Relaxed structures: I4/mmm Mn2Au(001) on P-6m2 WC(10-10)

4 cells of Mn2Au(001) on 5 of WC(10-10), with [100] along [1-21-6]; the film is strained by −1.8% and −4.2% in the plane and +3.3% along its normal. The learned potential PET-MAD placed the film on the substrate, for up to three pairs of terminations. DFT then relaxed up to 6 Å on each side of the interface, with the rest of the substrate held and the rest of the film rigid, and the same atoms of each slab alone.

The strained slab of I4/mmm Mn2Au(001) alone (12 Au and 24 Mn atoms), relaxed in r2SCAN+rVV10:
36
Lattice="-5.6658 2.9049 0 -2.8329 -5.8098 0 0 0 25.6" pbc="T T F"
Mn -4.238 -1.463 7.003
Mn -7.071 -0.011 7.003
Mn -2.822 1.442 7.003
Mn -5.655 2.894 7.003
Mn -3.53 -3.642 8.377
Mn -6.363 -2.189 8.377
Mn -2.114 -0.737 8.377
Mn -4.947 0.716 8.377
Au -4.238 -1.463 9.902
Au -7.071 -0.011 9.902
Au -2.822 1.442 9.902
Au -5.655 2.894 9.902
Mn -3.53 -3.642 11.389
Mn -6.363 -2.189 11.389
Mn -2.114 -0.737 11.389
Mn -4.946 0.716 11.389
Mn -4.238 -1.463 12.773
Mn -7.071 -0.011 12.773
Mn -2.822 1.442 12.773
Mn -5.655 2.894 12.773
Au -3.53 -3.642 14.246
Au -6.363 -2.189 14.246
Au -2.114 -0.737 14.246
Au -4.947 0.716 14.246
Mn -4.238 -1.463 15.719
Mn -7.071 -0.011 15.719
Mn -2.822 1.442 15.719
Mn -5.655 2.894 15.719
Mn -3.53 -3.642 17.139
Mn -6.363 -2.189 17.139
Mn -2.114 -0.737 17.139
Mn -4.947 0.716 17.139
Au -4.238 -1.463 18.612
Au -7.071 -0.011 18.612
Au -2.822 1.442 18.612
Au -5.655 2.894 18.612
